Relaxed structures from a DFT study of BCl3 adsorbed on aminated monoclinic HfO2(001), with 3.8 bridging NH2 and 3.8 bridging OH per nm²

They can include metastable forms and reference structures, such as a clean host or a free molecule. Learned potentials proposed many of the starting structures, and made any amorphous part.

A slab (BCl3H24Hf32N8O64), relaxed in r2SCAN+rVV10 with the first 40 atoms held:
132
Lattice="10.179 0 0 0 10.3684 0 0 0 33" pbc="T T F"
H 4.284 1.05 5.001
H 9.373 1.047 5
H 4.287 6.232 5
H 9.374 6.232 5.001
H 3.098 2.048 5.49
H 8.188 2.046 5.488
H 3.101 7.231 5.486
H 8.187 7.23 5.488
N 3.767 1.36 5.815
N 8.857 1.359 5.814
N 3.769 6.543 5.813
N 8.856 6.543 5.814
O 4.429 3.962 6.258
O 9.518 3.962 6.258
O 4.428 9.146 6.258
O 9.518 9.146 6.258
H 0.518 0.019 6.366
H 5.608 0.019 6.365
H 0.519 5.203 6.365
H 5.607 5.203 6.369
O 1.145 0.739 6.639
O 6.234 0.739 6.64
O 1.146 5.925 6.638
O 6.234 5.923 6.642
Hf 2.993 4.974 7.156
Hf 8.082 4.974 7.157
Hf 2.992 10.159 7.157
Hf 8.082 10.158 7.157
Hf 5.071 2.413 7.383
Hf 10.161 2.412 7.382
Hf 5.071 7.597 7.383
Hf 10.16 7.596 7.383
O 1.775 3.385 7.637
O 6.864 3.384 7.637
O 1.775 8.568 7.637
O 6.864 8.569 7.637
O 3.574 1.24 8.471
O 8.664 1.239 8.471
O 3.574 6.424 8.47
O 8.663 6.423 8.471
O 4.038 3.894 8.772
O 9.128 3.897 8.773
O 4.044 9.083 8.769
O 9.123 9.079 8.792
O 0.78 1.69 9.328
O 5.873 1.695 9.327
O 0.783 6.874 9.323
O 5.87 6.88 9.33
Hf 2.46 7.967 9.646
Hf 2.465 2.773 9.656
Hf 7.557 2.775 9.656
Hf 7.546 7.965 9.671
Hf 4.713 0.22 10.108
Hf 9.787 0.226 10.118
Hf 4.699 5.402 10.103
Hf 9.782 5.413 10.106
O 1.315 4.299 10.363
O 6.412 4.298 10.363
O 1.319 9.49 10.359
O 6.436 9.505 10.372
O 3.143 1.333 11.043
O 3.127 6.521 11.036
O 8.213 1.335 11.059
O 8.218 6.527 11.052
O 3.622 3.841 11.33
O 8.714 3.841 11.33
O 3.623 9.027 11.307
O 8.72 9.043 11.398
O 0.35 0.879 12.009
O 5.443 0.863 12.02
O 5.429 6.045 11.999
O 0.335 6.056 12.004
Hf 2.043 4.932 12.263
Hf 7.15 4.945 12.264
Hf 2.06 10.136 12.265
Hf 7.168 10.156 12.309
Hf 4.289 2.392 12.718
Hf 9.38 2.405 12.726
Hf 4.251 7.567 12.666
Hf 9.399 7.583 12.75
O 0.898 3.462 13.034
O 5.981 3.475 13.037
O 0.917 8.633 13.006
O 5.993 8.62 12.963
O 2.72 1.261 13.602
O 7.829 1.29 13.64
O 2.704 6.438 13.59
O 7.781 6.457 13.617
O 3.185 3.912 13.904
O 8.287 3.964 13.912
O 3.22 9.105 13.877
O 8.261 9.141 14.08
O 4.98 1.808 14.726
O 10.056 1.828 14.733
O 4.944 6.961 14.682
O 10.09 6.968 14.712
Hf 6.677 7.908 14.863
Hf 1.693 2.739 15.003
Hf 6.771 2.77 14.982
Hf 1.713 7.928 14.975
Hf 3.791 0.193 15.221
Hf 3.729 5.365 15.22
Hf 8.835 5.436 15.254
Hf 8.897 0.293 15.37
O 0.573 9.607 15.58
O 0.501 4.445 15.68
O 5.614 4.478 15.698
O 5.715 9.593 15.702
H 6.308 0.017 15.929
H 1.118 5.148 16.006
H 1.146 10.256 16.046
O 2.398 1.228 16.113
O 7.301 1.21 16.124
H 6.194 5.149 16.106
O 2.338 6.4 16.128
O 7.52 6.653 16.169
N 3.029 8.994 16.535
N 2.962 3.819 16.571
N 8.029 3.864 16.569
H 3.602 3.112 16.915
H 8.722 3.2 16.906
H 3.679 8.291 16.867
H 8.489 8.26 17.095
N 8.357 9.267 17.188
H 2.443 4.148 17.377
H 7.501 4.123 17.395
H 2.489 9.27 17.351
H 7.378 9.4 17.43
Cl 9.903 1.126 17.818
B 9.161 9.762 18.398
Cl 0.387 8.625 18.749
Cl 8.118 10.072 19.856
